Relaxed surfaces of ScFe4Co3 (P4/mmm)

Miller indices refer to the conventional cell with roughly a = 2.9 Å, c = 11.7 Å. A slab's termination, or an adsorbate's site, needn't be the most stable one. Unless it was free, the lattice is the bulk crystal's, which may come from another functional.

A (001) slab (6 Co, 8 Fe and 2 Sc atoms, net moment 1.6 μB), relaxed in r2SCAN with the first 9 atoms held:
16
Lattice="2.8655 0 0 0 2.8655 0 0 0 37.6028" pbc="T T F"
Fe 1.433 1.433 13.045
Co 0 0 14.443
Fe 1.433 1.433 15.829
Sc 0 0 17.811
Fe 1.433 1.433 19.792
Co 0 0 21.178
Fe 1.433 1.433 22.576
Co 0 0 23.982
Fe 1.433 1.433 25.387
Fe 1.433 1.433 7.485
Co 0 0 8.809
Fe 1.433 1.433 10.236
Co 0 0 11.634
Co 0 0 26.793
Fe 1.433 1.433 28.188
Sc 0 0 30.031

A (104) slab (30 Co, 40 Fe and 10 Sc atoms), relaxed in r2SCAN:
80
Lattice="2.8655 0 0 0 33.6872 0 0 0 23.8957" pbc="T T F"
Fe 1.433 14.178 7.35
Fe 1.433 31.022 7.35
Sc 0 0.274 7.61
Sc 0 17.118 7.61
Fe 1.433 10.363 7.796
Co 0 12.35 7.765
Fe 1.433 27.207 7.796
Co 0 29.194 7.765
Fe 1.433 6.456 7.925
Fe 1.433 23.3 7.925
Fe 1.433 2.55 8.041
Co 0 4.49 8.036
Co 0 8.422 7.981
Fe 1.433 19.393 8.041
Co 0 21.333 8.036
Co 0 25.265 7.981
Fe 1.433 12.437 9.63
Sc 0 14.908 9.627
Fe 1.433 29.281 9.63
Sc 0 31.752 9.627
Co 0 10.471 9.822
Co 0 27.315 9.822
Fe 1.433 4.494 9.949
Co 0 6.489 9.937
Fe 1.433 8.481 9.884
Fe 1.433 21.338 9.949
Co 0 23.333 9.937
Fe 1.433 25.324 9.884
Fe 1.433 0.478 10.017
Co 0 2.476 9.977
Fe 1.433 17.322 10.017
Co 0 19.319 9.977
Fe 1.433 10.51 11.828
Fe 1.433 27.354 11.828
Co 0 4.522 11.948
Fe 1.433 6.525 11.921
Co 0 8.527 11.901
Sc 0 12.944 11.948
Co 0 21.365 11.948
Fe 1.433 23.369 11.921
Co 0 25.371 11.901
Sc 0 29.787 11.948
Co 0 0.517 11.995
Fe 1.433 2.518 11.975
Co 0 17.36 11.995
Fe 1.433 19.362 11.975
Fe 1.433 15.377 12.067
Fe 1.433 32.221 12.067
Fe 1.433 4.55 13.946
Co 0 6.568 13.919
Fe 1.433 8.566 13.879
Fe 1.433 21.393 13.946
Co 0 23.411 13.919
Fe 1.433 25.409 13.879
Fe 1.433 0.563 14.012
Co 0 2.554 13.959
Fe 1.433 17.406 14.012
Co 0 19.398 13.959
Co 0 15.416 14.074
Co 0 32.259 14.074
Sc 0 10.979 14.268
Fe 1.433 13.45 14.265
Sc 0 27.823 14.268
Fe 1.433 30.294 14.265
Co 0 0.622 15.915
Co 0 4.554 15.86
Fe 1.433 6.494 15.854
Co 0 17.465 15.915
Co 0 21.397 15.86
Fe 1.433 23.337 15.854
Fe 1.433 2.588 15.971
Fe 1.433 19.431 15.971
Co 0 13.537 16.13
Fe 1.433 15.524 16.099
Co 0 30.381 16.13
Fe 1.433 32.368 16.099
Sc 0 8.77 16.286
Sc 0 25.613 16.286
Fe 1.433 11.709 16.546
Fe 1.433 28.552 16.546
